Relaxed structures from a DFT study of interstitial B at the coincidence interface of tetragonal WSi2(110) with Si-terminated 3C-SiC(111)

They can include metastable forms and reference structures, such as a clean host or a free molecule. Learned potentials proposed many of the starting structures, and made any amorphous part.

A slab (BC36Si84W24, net moment 3.8 μB), relaxed in r2SCAN with the first 30 atoms held:
145
Lattice="9.0288 0 0 4.4595 7.8506 0 0 0 34.72" pbc="T T F"
Si 7.448 2.585 14.011
Si 13.433 7.814 14.011
Si 4.469 2.589 14.061
Si 10.497 2.604 14.068
Si 5.922 5.197 14.061
Si 11.966 5.221 14.061
Si 8.931 5.202 14.188
Si 7.412 7.81 14.188
Si 10.431 7.822 14.177
C 8.975 1.719 14.557
C 4.418 4.321 14.622
C 2.96 1.752 14.811
C 5.986 1.759 14.758
C 7.391 4.272 14.752
C 10.493 4.323 14.811
C 5.844 6.931 14.752
C 8.92 6.942 14.765
C 11.994 6.95 14.758
Si 8.912 1.682 16.43
Si 4.374 4.296 16.503
Si 4.36 1.635 16.777
W 6.633 2.964 16.818
Si 11.082 5.598 16.777
W 4.332 6.918 16.818
Si 2.108 0.339 16.876
Si 6.671 0.378 16.922
W 2.113 2.98 16.853
Si 8.843 4.28 16.876
Si 6.616 5.601 16.881
W 8.863 6.908 16.993
B 11.947 6.955 5.49
Si 4.455 2.587 6.487
Si 7.47 2.6 6.496
Si 10.484 2.592 6.503
Si 5.955 5.21 6.484
Si 8.951 5.209 6.491
Si 11.962 5.268 6.509
Si 7.434 7.829 6.5
Si 10.49 7.797 6.516
Si 13.401 7.797 6.525
C 2.96 1.717 7.135
C 5.97 1.708 7.099
C 8.973 1.709 7.107
C 4.438 4.344 7.081
C 7.454 4.338 7.132
C 10.468 4.347 7.105
C 5.921 6.953 7.108
C 8.951 6.952 7.11
C 11.946 6.949 7.345
Si 2.961 1.715 9.031
Si 5.964 1.71 9.017
Si 8.972 1.713 9.023
Si 4.44 4.34 8.997
Si 7.454 4.338 9.029
Si 10.464 4.345 9.022
Si 5.927 6.949 9.025
Si 8.944 6.949 9.029
Si 11.943 6.948 9.13
C 2.946 3.466 9.644
C 5.942 3.46 9.632
C 1.456 0.843 9.657
C 4.465 0.836 9.674
C 7.467 0.855 9.683
C 8.965 3.462 9.65
C 4.438 6.063 9.677
C 7.441 6.082 9.671
C 10.427 6.072 9.713
Si 2.946 3.466 11.537
Si 5.946 3.459 11.526
Si 4.433 6.069 11.548
Si 1.457 0.845 11.553
Si 4.461 0.828 11.584
Si 7.463 0.848 11.556
Si 8.964 3.463 11.551
Si 7.443 6.081 11.585
Si 10.423 6.077 11.602
C 7.451 2.593 12.143
C 13.436 7.815 12.143
C 4.447 2.576 12.174
C 10.484 2.596 12.173
C 5.939 5.199 12.18
C 11.945 5.207 12.182
C 7.405 7.825 12.246
C 10.436 7.825 12.248
C 8.935 5.184 12.255
Si 10.026 2.329 19.027
Si 3.22 3.623 19.024
W 3.252 1.012 19.135
W 7.768 1.014 19.144
Si 5.501 2.341 19.058
Si 7.739 3.603 19.079
W 5.477 4.936 19.119
W 9.994 4.941 19.135
Si 7.726 6.245 19.143
Si 12.261 6.24 19.058
Si 5.435 7.562 19.079
Si 9.983 7.559 19.142
Si 2.132 0.363 21.36
Si 6.656 0.367 21.359
Si 4.368 1.664 21.362
Si 8.888 1.665 21.368
W 2.109 2.975 21.376
W 6.62 2.975 21.38
Si 4.359 4.285 21.355
Si 8.878 4.285 21.359
Si 6.587 5.581 21.36
Si 11.114 5.586 21.362
W 4.338 6.897 21.38
W 8.852 6.899 21.399
W 3.25 1.011 23.637
W 7.766 1.012 23.638
Si 5.501 2.321 23.639
Si 10.018 2.322 23.639
Si 3.227 3.625 23.636
Si 7.743 3.625 23.638
W 5.478 4.934 23.637
W 9.995 4.935 23.636
Si 7.728 6.244 23.645
Si 12.246 6.246 23.639
Si 5.458 7.551 23.638
Si 9.976 7.552 23.646
Si 2.133 0.36 25.93
Si 6.649 0.361 25.932
Si 4.366 1.66 25.93
Si 8.882 1.66 25.93
W 2.108 2.973 25.885
W 6.622 2.972 25.886
Si 4.363 4.285 25.93
Si 8.878 4.285 25.93
Si 6.595 5.584 25.931
Si 11.111 5.585 25.93
W 4.337 6.898 25.886
W 8.851 6.898 25.886
W 3.25 1.01 28.063
W 7.765 1.01 28.064
W 5.479 4.935 28.064
W 9.994 4.935 28.063
Si 5.535 2.341 28.219
Si 10.05 2.341 28.22
Si 3.195 3.606 28.22
Si 7.71 3.606 28.22
Si 7.765 6.266 28.22
Si 12.28 6.266 28.22
Si 5.425 7.531 28.22
Si 9.939 7.531 28.221

A slab (BC36Si84W24, net moment 8.7 μB), relaxed in r2SCAN with the first 30 atoms held:
145
Lattice="9.0288 0 0 4.4595 7.8506 0 0 0 34.72" pbc="T T F"
Si 7.448 2.585 14.011
Si 13.433 7.814 14.011
Si 4.469 2.589 14.061
Si 10.497 2.604 14.068
Si 5.922 5.197 14.061
Si 11.966 5.221 14.061
Si 8.931 5.202 14.188
Si 7.412 7.81 14.188
Si 10.431 7.822 14.177
C 8.975 1.719 14.557
C 4.418 4.321 14.622
C 2.96 1.752 14.811
C 5.986 1.759 14.758
C 7.391 4.272 14.752
C 10.493 4.323 14.811
C 5.844 6.931 14.752
C 8.92 6.942 14.765
C 11.994 6.95 14.758
Si 8.912 1.682 16.43
Si 4.374 4.296 16.503
Si 4.36 1.635 16.777
W 6.633 2.964 16.818
Si 11.082 5.598 16.777
W 4.332 6.918 16.818
Si 2.108 0.339 16.876
Si 6.671 0.378 16.922
W 2.113 2.98 16.853
Si 8.843 4.28 16.876
Si 6.616 5.601 16.881
W 8.863 6.908 16.993
Si 4.46 2.591 6.5
Si 7.47 2.596 6.519
Si 10.482 2.596 6.518
Si 5.953 5.215 6.507
Si 8.958 5.214 6.513
Si 11.963 5.213 6.5
Si 7.436 7.828 6.513
Si 10.441 7.827 6.509
Si 13.454 7.827 6.519
C 2.962 1.72 7.138
C 5.965 1.719 7.133
C 8.979 1.721 7.139
C 4.446 4.337 7.113
C 7.456 4.34 7.141
C 10.465 4.34 7.138
C 5.935 6.954 7.141
C 8.941 6.954 7.145
C 11.948 6.952 7.133
Si 2.961 1.718 9.036
Si 5.96 1.715 9.032
Si 8.976 1.719 9.038
Si 4.443 4.336 9.01
Si 7.455 4.34 9.04
Si 10.463 4.341 9.036
Si 11.943 6.949 9.031
Si 5.934 6.952 9.04
Si 8.938 6.952 9.043
C 5.945 3.463 9.648
C 4.426 6.072 9.648
C 1.459 0.846 9.667
C 4.463 0.838 9.685
C 7.467 0.841 9.655
C 2.947 3.465 9.654
C 8.964 3.465 9.667
C 7.442 6.081 9.689
C 10.441 6.08 9.685
Si 7.463 0.839 11.543
Si 2.947 3.465 11.542
Si 5.946 3.46 11.534
Si 4.424 6.075 11.534
Si 1.458 0.847 11.559
Si 4.459 0.829 11.589
Si 8.964 3.464 11.559
Si 7.442 6.081 11.593
Si 10.431 6.082 11.589
C 7.451 2.586 12.139
C 13.436 7.815 12.139
C 4.448 2.577 12.179
C 10.484 2.597 12.178
C 5.933 5.203 12.176
C 11.945 5.209 12.179
C 10.437 7.824 12.243
C 8.94 5.188 12.251
C 7.405 7.826 12.251
Si 10.027 2.33 19.028
Si 3.221 3.625 19.023
W 3.254 1.014 19.134
W 7.768 1.016 19.143
Si 5.501 2.342 19.058
Si 7.739 3.604 19.079
W 5.477 4.938 19.116
W 9.995 4.943 19.132
Si 7.727 6.247 19.144
Si 12.262 6.241 19.057
Si 5.436 7.564 19.08
Si 9.984 7.561 19.142
Si 2.133 0.367 21.362
Si 6.658 0.37 21.361
Si 4.368 1.667 21.364
Si 8.889 1.667 21.371
W 2.109 2.978 21.371
W 6.621 2.978 21.378
Si 4.36 4.287 21.352
Si 8.879 4.288 21.357
Si 6.589 5.585 21.358
Si 11.116 5.591 21.359
W 4.34 6.901 21.375
W 8.854 6.904 21.397
W 3.247 1.013 23.637
W 7.773 1.02 23.639
Si 5.5 2.32 23.644
Si 10.02 2.327 23.64
Si 3.225 3.626 23.631
Si 7.745 3.626 23.632
W 5.481 4.936 23.63
W 9.995 4.943 23.629
Si 7.729 6.253 23.639
Si 12.251 6.254 23.634
Si 5.459 7.555 23.64
Si 9.979 7.563 23.65
W 2.108 2.99 25.881
W 6.625 2.966 25.879
Si 4.354 4.276 25.897
Si 8.872 4.297 25.908
Si 6.604 5.583 25.91
Si 11.122 5.605 25.897
W 4.34 6.892 25.881
W 8.852 6.915 25.88
Si 2.125 0.366 25.958
Si 6.661 0.363 25.954
Si 4.358 1.668 25.951
Si 8.893 1.665 25.958
W 5.476 4.839 28.025
W 10.001 5.043 28.025
W 3.152 0.988 28.131
W 7.865 1.043 28.131
Si 5.545 2.27 28.2
Si 7.7 3.649 28.208
Si 3.212 3.668 28.213
Si 7.776 6.232 28.208
Si 12.265 6.213 28.214
Si 9.931 7.611 28.2
Si 10.008 2.645 28.27
Si 5.469 7.237 28.27
B 0.996 1.016 29.18

A slab (BC36Si84W24, net moment 5.7 μB), relaxed in r2SCAN with the first 30 atoms held:
145
Lattice="9.0288 0 0 4.4595 7.8506 0 0 0 34.72" pbc="T T F"
Si 7.448 2.585 14.011
Si 13.433 7.814 14.011
Si 4.469 2.589 14.061
Si 10.497 2.604 14.068
Si 5.922 5.197 14.061
Si 11.966 5.221 14.061
Si 8.931 5.202 14.188
Si 7.412 7.81 14.188
Si 10.431 7.822 14.177
C 8.975 1.719 14.557
C 4.418 4.321 14.622
C 2.96 1.752 14.811
C 5.986 1.759 14.758
C 7.391 4.272 14.752
C 10.493 4.323 14.811
C 5.844 6.931 14.752
C 8.92 6.942 14.765
C 11.994 6.95 14.758
Si 8.912 1.682 16.43
Si 4.374 4.296 16.503
Si 4.36 1.635 16.777
W 6.633 2.964 16.818
Si 11.082 5.598 16.777
W 4.332 6.918 16.818
Si 2.108 0.339 16.876
Si 6.671 0.378 16.922
W 2.113 2.98 16.853
Si 8.843 4.28 16.876
Si 6.616 5.601 16.881
W 8.863 6.908 16.993
B 1.471 0.851 5.186
Si 11.971 5.209 6.441
Si 10.444 7.834 6.45
Si 0.052 0.025 6.465
Si 2.894 0.025 6.459
Si 1.456 2.497 6.461
Si 8.953 5.208 6.452
Si 4.436 2.575 6.585
Si 7.501 2.581 6.6
Si 5.957 5.245 6.592
C 10.468 4.304 7.035
C 8.914 6.97 7.04
C 11.98 6.969 7.032
C 5.969 1.712 7.124
C 4.443 4.34 7.102
C 7.465 4.342 7.135
C 2.969 1.722 7.239
C 8.976 1.723 7.24
C 5.938 6.948 7.242
Si 5.962 1.708 9.04
Si 4.438 4.339 9.018
Si 7.463 4.343 9.049
Si 10.464 4.325 8.98
Si 8.927 6.959 8.987
Si 11.957 6.956 8.976
Si 2.962 1.717 9.082
Si 8.978 1.719 9.084
Si 5.936 6.953 9.085
C 5.946 3.463 9.642
C 10.442 6.08 9.61
C 1.461 0.846 9.71
C 4.469 0.828 9.689
C 7.464 0.831 9.66
C 2.942 3.474 9.658
C 8.972 3.473 9.672
C 4.417 6.073 9.653
C 7.454 6.082 9.694
Si 7.46 0.832 11.545
Si 2.943 3.471 11.544
Si 5.946 3.46 11.534
Si 4.417 6.076 11.536
Si 1.459 0.847 11.582
Si 4.463 0.822 11.591
Si 8.968 3.47 11.562
Si 7.45 6.082 11.595
Si 10.431 6.082 11.557
C 7.453 2.585 12.135
C 13.434 7.814 12.146
C 4.447 2.576 12.174
C 10.485 2.6 12.185
C 5.933 5.204 12.171
C 8.946 5.191 12.248
C 11.939 5.212 12.175
C 10.437 7.817 12.239
C 7.408 7.824 12.259
Si 10.027 2.331 19.027
Si 3.221 3.625 19.024
W 3.253 1.013 19.135
W 7.768 1.016 19.143
Si 5.502 2.342 19.058
Si 7.74 3.604 19.08
W 5.478 4.938 19.119
W 9.995 4.942 19.135
Si 7.726 6.247 19.143
Si 12.261 6.241 19.058
Si 5.435 7.564 19.079
Si 9.983 7.56 19.142
Si 2.133 0.366 21.36
Si 6.657 0.369 21.359
Si 4.369 1.667 21.362
Si 8.889 1.668 21.368
W 2.11 2.978 21.376
W 6.622 2.978 21.38
Si 4.36 4.288 21.355
Si 8.879 4.288 21.36
Si 6.588 5.584 21.36
Si 11.115 5.589 21.362
W 4.339 6.9 21.38
W 8.853 6.902 21.399
W 3.251 1.015 23.637
W 7.768 1.016 23.638
Si 5.503 2.325 23.639
Si 10.019 2.326 23.639
Si 3.229 3.629 23.636
Si 7.744 3.629 23.638
W 5.479 4.938 23.637
W 9.996 4.939 23.637
Si 7.729 6.248 23.645
Si 12.247 6.25 23.639
Si 5.46 7.555 23.638
Si 9.977 7.556 23.646
Si 2.135 0.364 25.93
Si 6.651 0.365 25.932
Si 4.368 1.664 25.93
Si 8.883 1.664 25.93
W 2.109 2.977 25.886
W 6.623 2.977 25.885
Si 4.364 4.289 25.93
Si 8.879 4.289 25.93
Si 6.596 5.588 25.931
Si 11.112 5.589 25.93
W 4.339 6.902 25.885
W 8.853 6.902 25.886
W 3.251 1.014 28.063
W 7.766 1.014 28.064
W 5.481 4.939 28.063
W 9.995 4.939 28.063
Si 5.536 2.344 28.22
Si 10.051 2.344 28.22
Si 3.196 3.609 28.22
Si 7.71 3.609 28.22
Si 7.766 6.269 28.22
Si 12.281 6.269 28.22
Si 5.426 7.535 28.22
Si 9.94 7.535 28.22

A slab (BC36Si84W24, net moment 8.7 μB), relaxed in r2SCAN with the first 30 atoms held:
145
Lattice="9.0288 0 0 4.4595 7.8506 0 0 0 34.72" pbc="T T F"
Si 7.448 2.585 14.011
Si 13.433 7.814 14.011
Si 4.469 2.589 14.061
Si 10.497 2.604 14.068
Si 5.922 5.197 14.061
Si 11.966 5.221 14.061
Si 8.931 5.202 14.188
Si 7.412 7.81 14.188
Si 10.431 7.822 14.177
C 8.975 1.719 14.557
C 4.418 4.321 14.622
C 2.96 1.752 14.811
C 5.986 1.759 14.758
C 7.391 4.272 14.752
C 10.493 4.323 14.811
C 5.844 6.931 14.752
C 8.92 6.942 14.765
C 11.994 6.95 14.758
Si 8.912 1.682 16.43
Si 4.374 4.296 16.503
Si 4.36 1.635 16.777
W 6.633 2.964 16.818
Si 11.082 5.598 16.777
W 4.332 6.918 16.818
Si 2.108 0.339 16.876
Si 6.671 0.378 16.922
W 2.113 2.98 16.853
Si 8.843 4.28 16.876
Si 6.616 5.601 16.881
W 8.863 6.908 16.993
Si 4.46 2.591 6.5
Si 7.47 2.596 6.519
Si 10.482 2.596 6.518
Si 5.953 5.215 6.507
Si 8.958 5.214 6.513
Si 11.963 5.213 6.5
Si 7.436 7.828 6.513
Si 10.441 7.827 6.509
Si 13.454 7.827 6.519
C 2.962 1.72 7.138
C 5.965 1.719 7.133
C 8.979 1.721 7.139
C 4.446 4.337 7.113
C 7.456 4.34 7.141
C 10.465 4.34 7.138
C 5.935 6.954 7.141
C 8.941 6.954 7.145
C 11.948 6.952 7.133
Si 2.961 1.718 9.036
Si 5.96 1.715 9.032
Si 8.976 1.719 9.038
Si 4.443 4.336 9.01
Si 7.455 4.34 9.04
Si 10.463 4.341 9.036
Si 11.943 6.949 9.032
Si 5.934 6.952 9.04
Si 8.938 6.952 9.043
C 5.945 3.463 9.648
C 4.426 6.072 9.648
C 1.459 0.846 9.667
C 4.463 0.838 9.685
C 7.467 0.841 9.655
C 2.947 3.465 9.654
C 8.964 3.465 9.667
C 7.442 6.081 9.689
C 10.441 6.081 9.685
Si 7.463 0.839 11.543
Si 2.947 3.465 11.542
Si 5.946 3.46 11.534
Si 4.424 6.075 11.534
Si 1.458 0.847 11.559
Si 4.46 0.829 11.589
Si 8.964 3.464 11.559
Si 7.442 6.082 11.593
Si 10.431 6.082 11.589
C 7.451 2.586 12.139
C 13.436 7.815 12.139
C 4.448 2.577 12.179
C 10.484 2.597 12.178
C 5.933 5.203 12.176
C 11.945 5.209 12.179
C 10.437 7.824 12.243
C 8.94 5.188 12.251
C 7.405 7.826 12.251
Si 10.024 2.329 19.025
Si 3.218 3.623 19.023
W 3.251 1.012 19.138
W 7.766 1.016 19.147
Si 5.5 2.341 19.058
Si 7.737 3.602 19.077
W 5.476 4.937 19.12
W 9.993 4.941 19.136
Si 7.725 6.247 19.14
Si 12.26 6.241 19.056
Si 5.434 7.564 19.079
Si 9.981 7.56 19.142
Si 4.357 4.285 21.349
Si 8.872 4.284 21.348
Si 6.588 5.585 21.348
Si 2.129 0.365 21.365
Si 6.656 0.369 21.36
Si 4.363 1.664 21.363
Si 8.885 1.666 21.374
W 2.103 2.975 21.378
W 6.617 2.977 21.385
Si 11.111 5.588 21.357
W 4.338 6.899 21.382
W 8.85 6.899 21.403
Si 5.505 2.313 23.636
Si 3.214 3.616 23.612
Si 7.741 3.626 23.639
W 5.472 4.935 23.635
W 9.993 4.938 23.634
Si 7.722 6.247 23.645
Si 12.252 6.258 23.616
Si 9.965 7.564 23.643
W 3.246 1.01 23.65
W 7.763 1.017 23.651
Si 10.019 2.328 23.66
Si 5.451 7.548 23.659
Si 4.458 4.184 25.797
Si 11.006 5.688 25.798
Si 2.116 0.377 25.939
Si 8.89 1.647 25.939
W 2.124 2.986 25.901
W 6.635 2.976 25.899
Si 8.875 4.278 25.939
Si 6.589 5.594 25.94
W 4.312 6.887 25.901
W 8.83 6.897 25.898
Si 6.647 0.377 25.965
Si 4.359 1.646 25.963
B 3.218 4.936 27.203
W 3.25 0.968 28.087
W 7.755 1.054 28.087
W 5.371 4.949 28.051
W 10.093 4.924 28.051
Si 10.019 2.322 28.234
Si 7.691 3.632 28.248
Si 7.773 6.241 28.247
Si 5.445 7.551 28.234
Si 5.529 2.337 28.256
Si 9.935 7.536 28.256
Si 3.162 3.447 28.684
Si 12.302 6.426 28.685

A slab (BC36Si84W24, net moment 8.7 μB), relaxed in r2SCAN with the first 30 atoms held:
145
Lattice="9.0288 0 0 4.4595 7.8506 0 0 0 34.72" pbc="T T F"
Si 7.448 2.585 14.011
Si 13.433 7.814 14.011
Si 4.469 2.589 14.061
Si 10.497 2.604 14.068
Si 5.922 5.197 14.061
Si 11.966 5.221 14.061
Si 8.931 5.202 14.188
Si 7.412 7.81 14.188
Si 10.431 7.822 14.177
C 8.975 1.719 14.557
C 4.418 4.321 14.622
C 2.96 1.752 14.811
C 5.986 1.759 14.758
C 7.391 4.272 14.752
C 10.493 4.323 14.811
C 5.844 6.931 14.752
C 8.92 6.942 14.765
C 11.994 6.95 14.758
Si 8.912 1.682 16.43
Si 4.374 4.296 16.503
Si 4.36 1.635 16.777
W 6.633 2.964 16.818
Si 11.082 5.598 16.777
W 4.332 6.918 16.818
Si 2.108 0.339 16.876
Si 6.671 0.378 16.922
W 2.113 2.98 16.853
Si 8.843 4.28 16.876
Si 6.616 5.601 16.881
W 8.863 6.908 16.993
Si 4.461 2.591 6.5
Si 7.47 2.596 6.519
Si 10.482 2.596 6.518
Si 5.953 5.215 6.507
Si 8.958 5.214 6.513
Si 11.963 5.213 6.5
Si 7.436 7.828 6.513
Si 10.441 7.827 6.509
Si 13.455 7.827 6.519
C 2.962 1.72 7.138
C 5.965 1.719 7.133
C 8.979 1.721 7.139
C 4.446 4.337 7.113
C 7.457 4.34 7.141
C 10.466 4.34 7.138
C 5.935 6.954 7.141
C 8.941 6.954 7.145
C 11.948 6.952 7.133
Si 2.961 1.718 9.036
Si 5.96 1.715 9.031
Si 8.976 1.719 9.038
Si 4.443 4.336 9.01
Si 7.455 4.34 9.04
Si 10.463 4.341 9.036
Si 11.943 6.949 9.031
Si 5.934 6.952 9.04
Si 8.938 6.952 9.043
C 5.945 3.463 9.648
C 4.426 6.073 9.648
C 1.459 0.847 9.667
C 4.463 0.838 9.685
C 7.467 0.841 9.655
C 2.947 3.465 9.654
C 8.964 3.465 9.667
C 7.442 6.081 9.689
C 10.441 6.081 9.685
Si 7.463 0.839 11.543
Si 2.947 3.465 11.542
Si 5.946 3.46 11.534
Si 4.424 6.075 11.534
Si 1.459 0.847 11.559
Si 4.46 0.829 11.589
Si 8.964 3.464 11.559
Si 7.442 6.082 11.593
Si 10.431 6.082 11.589
C 7.451 2.586 12.139
C 13.436 7.815 12.139
C 4.448 2.577 12.179
C 10.484 2.597 12.177
C 5.933 5.203 12.176
C 11.945 5.209 12.179
C 10.437 7.824 12.243
C 8.94 5.188 12.251
C 7.405 7.826 12.251
Si 10.027 2.331 19.029
Si 3.221 3.625 19.024
W 3.254 1.014 19.134
W 7.768 1.016 19.143
Si 5.502 2.343 19.058
Si 7.74 3.605 19.079
W 5.477 4.939 19.116
W 9.996 4.943 19.133
Si 7.727 6.247 19.143
Si 12.262 6.242 19.058
Si 5.435 7.564 19.08
Si 9.984 7.561 19.142
Si 2.132 0.368 21.361
Si 6.659 0.372 21.361
Si 4.368 1.669 21.363
Si 8.889 1.669 21.372
W 2.109 2.979 21.373
W 6.622 2.979 21.378
Si 4.36 4.288 21.352
Si 8.88 4.288 21.358
Si 6.589 5.585 21.358
Si 11.115 5.59 21.362
W 4.34 6.902 21.378
W 8.854 6.903 21.397
W 3.248 1.016 23.635
W 7.774 1.02 23.642
Si 5.502 2.322 23.637
Si 3.228 3.628 23.641
Si 7.748 3.629 23.635
W 5.481 4.94 23.628
W 9.996 4.941 23.634
Si 7.729 6.252 23.638
Si 12.248 6.254 23.634
Si 5.46 7.559 23.64
Si 9.98 7.561 23.645
Si 10.021 2.329 23.653
Si 6.644 0.36 25.931
Si 4.368 1.672 25.935
W 2.116 2.987 25.9
W 6.618 2.971 25.866
Si 4.364 4.284 25.905
Si 8.872 4.277 25.934
Si 6.614 5.587 25.903
Si 11.12 5.6 25.913
W 4.335 6.894 25.881
W 8.85 6.913 25.872
Si 2.119 0.375 25.952
Si 8.885 1.668 25.981
W 5.511 4.901 28.028
W 10.011 4.952 28.038
W 3.18 1.024 28.105
W 7.75 1.012 28.113
Si 5.541 2.314 28.179
B 1.618 2.785 28.25
Si 7.745 3.602 28.215
Si 3.335 3.734 28.224
Si 7.792 6.241 28.195
Si 12.271 6.247 28.221
Si 5.461 7.373 28.207
Si 9.941 7.575 28.2
Si 0.94 1.412 29.513
